Relaxed structures: P63/mmc Ti2GaC(0001) on Im-3m W(111)

9 cells of Ti2GaC(0001) on 4 of W(111), with [2-1-10] along [10-1]; the film is strained by −2.8% and −2.8% in the plane and +1.6% along its normal. The learned potential PET-MAD placed the film on the substrate, for up to three pairs of terminations. DFT then relaxed up to 6 Å on each side of the interface, with the rest of the substrate held and the rest of the film rigid, and the same atoms of each slab alone.

The interface (18 C, 18 Ga, 36 Ti and 52 W atoms), relaxed in r2SCAN+rVV10:
124
Lattice="8.9346 0 0 -4.4673 7.7376 0 0 0 38.4" pbc="T T F"
W -2.229 3.865 7.29
W 2.238 3.865 7.29
W -4.463 7.734 7.29
W 0.005 7.734 7.29
W 2.24 1.286 8.02
W 6.708 1.286 8.02
W 0.007 5.154 8.02
W 4.474 5.154 8.02
W 0.004 2.573 8.807
W 4.471 2.573 8.807
W -2.229 6.442 8.807
W 2.238 6.442 8.807
W -2.23 3.867 9.777
W 2.238 3.867 9.777
W -4.463 7.735 9.777
W 0.004 7.735 9.777
W 2.237 1.288 10.693
W 6.704 1.288 10.693
W 0.003 5.157 10.693
W 4.47 5.157 10.693
W 0.002 2.579 11.603
W 4.469 2.579 11.603
W -2.232 6.447 11.603
W 2.235 6.447 11.603
W 0 0 12.526
W 4.467 0 12.526
W -2.234 3.869 12.526
W 2.234 3.869 12.526
W 2.239 1.289 13.446
W 6.703 1.288 13.449
W 4.471 5.154 13.445
W 0.005 5.156 13.461
W 0.001 2.591 14.347
W -2.224 6.443 14.343
W 2.225 6.441 14.346
W 4.47 2.578 14.359
W 4.465 0.016 15.235
W 2.247 3.861 15.234
W 6.687 3.863 15.235
W -4.464 7.736 15.203
W 2.252 1.305 16.207
W 6.698 1.292 16.192
W 4.463 5.135 16.206
W -0.003 5.16 16.282
W -0.011 2.536 17.107
W -2.274 6.471 17.101
W 2.266 6.48 17.106
W 4.46 2.584 17.265
W 8.931 0.001 17.73
W -2.193 3.903 17.753
W 2.148 3.919 17.751
W -0.008 7.685 17.753
Ti 1.525 0.903 19.784
Ti 7.356 0.901 19.767
Ti 4.439 5.951 19.78
Ti -0.025 3.434 19.864
Ti -1.518 6.026 19.864
Ti 1.472 6.028 19.863
Ti 4.443 0.906 20.068
Ti 2.988 3.423 20.061
Ti 5.896 3.422 20.066
C 8.91 0.005 20.978
C 1.452 2.574 21.11
C 7.435 2.571 21.109
C -0.024 5.162 21.052
C 2.956 5.178 21.109
C 5.932 5.181 21.107
C -1.529 7.732 21.109
C 1.483 7.736 21.11
C 4.443 2.584 21.265
Ti -0.026 1.69 22.2
Ti -3.033 6.899 22.2
Ti 2.983 6.9 22.199
Ti 2.921 1.707 22.311
Ti 5.966 1.705 22.312
Ti -1.493 4.31 22.264
Ti 1.447 4.313 22.265
Ti 4.441 4.341 22.31
Ti -0.02 6.86 22.265
Ga 1.465 0.864 24.48
Ga 4.444 0.864 24.48
Ga 7.422 0.864 24.48
Ga -0.024 3.443 24.48
Ga 2.955 3.443 24.48
Ga 5.933 3.443 24.48
Ga -1.513 6.022 24.48
Ga 1.465 6.022 24.48
Ga 4.443 6.022 24.48
Ti -0.025 1.724 26.666
Ti 2.953 1.724 26.666
Ti 5.932 1.724 26.666
Ti -1.514 4.303 26.666
Ti 1.464 4.303 26.666
Ti 4.443 4.303 26.666
Ti -3.003 6.883 26.666
Ti -0.025 6.883 26.666
Ti 2.953 6.883 26.666
C 2.953 0.004 27.829
C 5.932 0.004 27.829
C 8.91 0.004 27.829
C 1.464 2.583 27.829
C 4.442 2.583 27.829
C 7.421 2.583 27.829
C -0.025 5.162 27.829
C 2.953 5.162 27.829
C 5.932 5.162 27.829
Ti 1.465 0.864 29.007
Ti 4.443 0.864 29.007
Ti 7.421 0.864 29.007
Ti -0.024 3.444 29.007
Ti 2.954 3.444 29.007
Ti 5.932 3.444 29.007
Ti -1.513 6.023 29.007
Ti 1.465 6.023 29.007
Ti 4.443 6.023 29.007
Ga -0.021 1.723 31.174
Ga 2.957 1.723 31.174
Ga 5.935 1.723 31.174
Ga -1.51 4.302 31.174
Ga 1.468 4.302 31.174
Ga 4.446 4.302 31.174
Ga -2.999 6.881 31.174
Ga -0.021 6.881 31.174
Ga 2.957 6.881 31.174

The strained slab of P63/mmc Ti2GaC(0001) alone (18 C, 18 Ga and 36 Ti atoms), relaxed in r2SCAN+rVV10:
72
Lattice="8.9346 0 0 -4.4673 7.7376 0 0 0 25.6" pbc="T T F"
Ti 1.478 0.855 7.177
Ti 4.455 0.856 7.177
Ti 7.434 0.855 7.177
Ti -0.012 3.434 7.177
Ti 2.967 3.434 7.177
Ti 5.944 3.434 7.177
Ti -1.501 6.014 7.177
Ti 1.477 6.014 7.177
Ti 4.456 6.014 7.177
C 1.475 2.576 8.333
C 4.453 2.576 8.333
C 7.431 2.576 8.333
C -0.014 5.156 8.332
C 2.964 5.156 8.333
C 5.942 5.156 8.333
C -1.503 7.735 8.333
C 1.475 7.735 8.333
C 4.453 7.735 8.332
Ti -0.015 1.717 9.511
Ti 2.963 1.717 9.511
Ti 5.941 1.717 9.511
Ti -1.504 4.296 9.511
Ti 1.474 4.296 9.511
Ti 4.452 4.296 9.511
Ti -2.993 6.875 9.511
Ti -0.015 6.875 9.511
Ti 2.963 6.875 9.511
Ga 1.474 0.858 11.72
Ga 4.452 0.858 11.72
Ga 7.43 0.858 11.72
Ga -0.016 3.437 11.72
Ga 2.963 3.437 11.72
Ga 5.941 3.437 11.72
Ga -1.505 6.016 11.72
Ga 1.473 6.016 11.72
Ga 4.452 6.016 11.72
Ti -0.017 1.718 13.906
Ti 2.961 1.718 13.906
Ti 5.94 1.718 13.906
Ti -1.506 4.297 13.906
Ti 1.472 4.297 13.906
Ti 4.451 4.297 13.906
Ti -2.995 6.877 13.906
Ti -0.017 6.877 13.906
Ti 2.962 6.877 13.906
C 1.472 2.577 15.069
C 4.451 2.577 15.069
C 7.429 2.577 15.069
C -0.017 5.156 15.069
C 2.962 5.156 15.069
C 5.94 5.156 15.069
C -1.506 7.735 15.069
C 1.472 7.735 15.069
C 4.451 7.735 15.069
Ti 1.473 0.858 16.246
Ti 4.451 0.858 16.246
Ti 7.429 0.858 16.246
Ti -0.016 3.438 16.246
Ti 2.962 3.438 16.246
Ti 5.94 3.438 16.246
Ti -1.505 6.017 16.246
Ti 1.473 6.017 16.246
Ti 4.451 6.017 16.246
Ga -0.013 1.717 18.414
Ga 2.965 1.717 18.414
Ga 5.943 1.717 18.414
Ga -1.502 4.296 18.414
Ga 1.476 4.296 18.414
Ga 4.454 4.296 18.414
Ga -2.991 6.875 18.414
Ga -0.013 6.875 18.414
Ga 2.965 6.875 18.414

The interface (18 C, 18 Ga, 36 Ti and 52 W atoms), relaxed in r2SCAN+rVV10:
124
Lattice="8.9346 0 0 -4.4673 7.7376 0 0 0 38.4" pbc="T T F"
W -2.229 3.865 7.389
W 2.238 3.865 7.389
W -4.463 7.734 7.389
W 0.005 7.734 7.389
W 2.24 1.286 8.12
W 6.708 1.286 8.12
W 0.007 5.154 8.12
W 4.474 5.154 8.12
W 0.004 2.573 8.907
W 4.471 2.573 8.907
W -2.229 6.442 8.907
W 2.238 6.442 8.907
W -2.23 3.867 9.877
W 2.238 3.867 9.877
W -4.463 7.735 9.877
W 0.004 7.735 9.877
W 2.237 1.288 10.793
W 6.704 1.288 10.793
W 0.003 5.157 10.793
W 4.47 5.157 10.793
W 0.002 2.579 11.703
W 4.469 2.579 11.703
W -2.232 6.447 11.703
W 2.235 6.447 11.703
W 0 0 12.626
W 4.467 0 12.626
W -2.234 3.869 12.626
W 2.234 3.869 12.626
W 2.235 1.292 13.553
W 6.703 1.289 13.555
W 0.005 5.156 13.555
W 4.466 5.157 13.553
W -2.237 6.45 14.405
W -0.015 2.577 14.453
W 4.474 2.576 14.458
W 2.229 6.463 14.453
W 2.233 3.87 15.328
W 4.468 0.006 15.368
W 8.926 0.006 15.373
W 6.696 3.866 15.368
W 2.234 1.305 16.262
W 6.7 1.291 16.334
W 0.013 5.152 16.267
W 4.455 5.152 16.263
W -2.243 6.454 17.086
W -0.023 2.578 17.238
W 4.48 2.573 17.242
W 2.224 6.47 17.238
W 2.226 3.874 17.858
W -2.237 3.934 17.964
W -4.437 7.722 17.958
W -0.058 7.709 17.964
Ga 6.687 1.3 19.25
Ga -2.198 6.432 19.71
Ga 0.84 1.59 19.792
Ga 3.621 1.579 19.803
Ga -0.442 3.832 19.801
Ga 4.914 3.816 19.803
Ga 0.932 6.211 19.803
Ga 3.514 6.221 19.794
Ga 2.226 3.878 20.265
Ti 5.214 0.437 21.882
Ti 8.19 0.435 21.889
Ti 6.7 3.011 21.881
Ti 2.235 0.446 21.966
Ti -0.734 5.587 21.971
Ti 5.204 5.586 21.966
Ti 0.746 3.012 22.118
Ti 3.723 3.015 22.115
Ti 2.237 5.593 22.118
C -0.774 2.14 23.141
C 5.237 2.14 23.143
C -2.233 4.726 23.103
C -3.729 7.316 23.101
C -0.738 7.316 23.103
C 2.231 7.346 23.142
C 2.233 2.138 23.238
C 0.733 4.74 23.239
C 3.737 4.742 23.238
Ti 0.723 1.268 24.326
Ti 3.739 1.268 24.325
Ti 6.697 1.297 24.296
Ti -0.78 3.871 24.327
Ti 5.243 3.874 24.325
Ti -2.236 6.454 24.284
Ti 0.729 6.485 24.328
Ti 3.736 6.486 24.326
Ti 2.236 3.873 24.397
Ga 2.23 0.436 26.537
Ga 5.208 0.436 26.537
Ga 8.187 0.436 26.537
Ga 0.741 3.015 26.537
Ga 3.719 3.015 26.537
Ga 6.697 3.015 26.537
Ga -0.748 5.595 26.537
Ga 2.23 5.595 26.537
Ga 5.208 5.595 26.537
Ti 0.743 1.298 28.723
Ti 3.721 1.298 28.723
Ti 6.7 1.298 28.723
Ti -0.746 3.878 28.723
Ti 2.232 3.878 28.723
Ti 5.211 3.878 28.723
Ti -2.235 6.457 28.723
Ti 0.743 6.457 28.723
Ti 3.721 6.457 28.723
C -0.744 2.157 29.888
C 2.234 2.157 29.888
C 5.212 2.157 29.888
C -2.234 4.736 29.888
C 0.745 4.736 29.888
C 3.723 4.736 29.888
C -3.723 7.315 29.888
C -0.745 7.315 29.888
C 2.234 7.315 29.888
Ti 2.232 0.436 31.067
Ti 5.21 0.436 31.067
Ti 8.188 0.436 31.067
Ti 0.743 3.015 31.067
Ti 3.721 3.015 31.067
Ti 6.699 3.015 31.067
Ti -0.746 5.595 31.067
Ti 2.232 5.595 31.067
Ti 5.21 5.595 31.067

The strained slab of P63/mmc Ti2GaC(0001) alone (18 C, 18 Ga and 36 Ti atoms), relaxed in r2SCAN+rVV10:
72
Lattice="8.9346 0 0 -4.4673 7.7376 0 0 0 25.6" pbc="T T F"
Ga 0.735 1.303 7.161
Ga 3.713 1.303 7.161
Ga 6.691 1.303 7.161
Ga -0.754 3.882 7.161
Ga 2.224 3.882 7.161
Ga 5.202 3.882 7.161
Ga -2.243 6.461 7.161
Ga 0.735 6.461 7.161
Ga 3.713 6.461 7.161
Ti 2.217 0.447 9.334
Ti 5.195 0.447 9.334
Ti 8.173 0.447 9.334
Ti 0.728 3.026 9.334
Ti 3.706 3.026 9.334
Ti 6.684 3.026 9.334
Ti -0.761 5.606 9.334
Ti 2.217 5.606 9.334
Ti 5.195 5.606 9.334
C -0.763 2.167 10.513
C 2.216 2.167 10.513
C 5.194 2.167 10.513
C -2.252 4.747 10.513
C 0.726 4.747 10.513
C 3.705 4.747 10.513
C -3.741 7.326 10.513
C -0.763 7.326 10.513
C 2.216 7.326 10.513
Ti 0.726 1.308 11.664
Ti 3.704 1.308 11.664
Ti 6.682 1.308 11.664
Ti -0.763 3.887 11.664
Ti 2.215 3.887 11.664
Ti 5.193 3.887 11.664
Ti -2.252 6.466 11.664
Ti 0.726 6.466 11.664
Ti 3.704 6.466 11.664
Ga 2.215 0.447 13.882
Ga 5.193 0.447 13.882
Ga 8.171 0.447 13.882
Ga 0.726 3.026 13.882
Ga 3.704 3.026 13.882
Ga 6.682 3.026 13.882
Ga -0.763 5.606 13.882
Ga 2.215 5.606 13.882
Ga 5.193 5.606 13.882
Ti 0.728 1.309 16.068
Ti 3.706 1.309 16.068
Ti 6.684 1.309 16.068
Ti -0.761 3.889 16.068
Ti 2.217 3.889 16.068
Ti 5.195 3.889 16.068
Ti -2.25 6.468 16.068
Ti 0.728 6.468 16.068
Ti 3.706 6.468 16.068
C -0.76 2.168 17.233
C 2.218 2.168 17.233
C 5.196 2.168 17.233
C -2.249 4.747 17.233
C 0.729 4.747 17.233
C 3.707 4.747 17.233
C -3.738 7.326 17.233
C -0.76 7.326 17.233
C 2.218 7.326 17.233
Ti 2.216 0.447 18.412
Ti 5.195 0.447 18.412
Ti 8.173 0.447 18.412
Ti 0.727 3.026 18.412
Ti 3.706 3.026 18.412
Ti 6.684 3.026 18.412
Ti -0.762 5.606 18.412
Ti 2.216 5.606 18.412
Ti 5.195 5.606 18.412
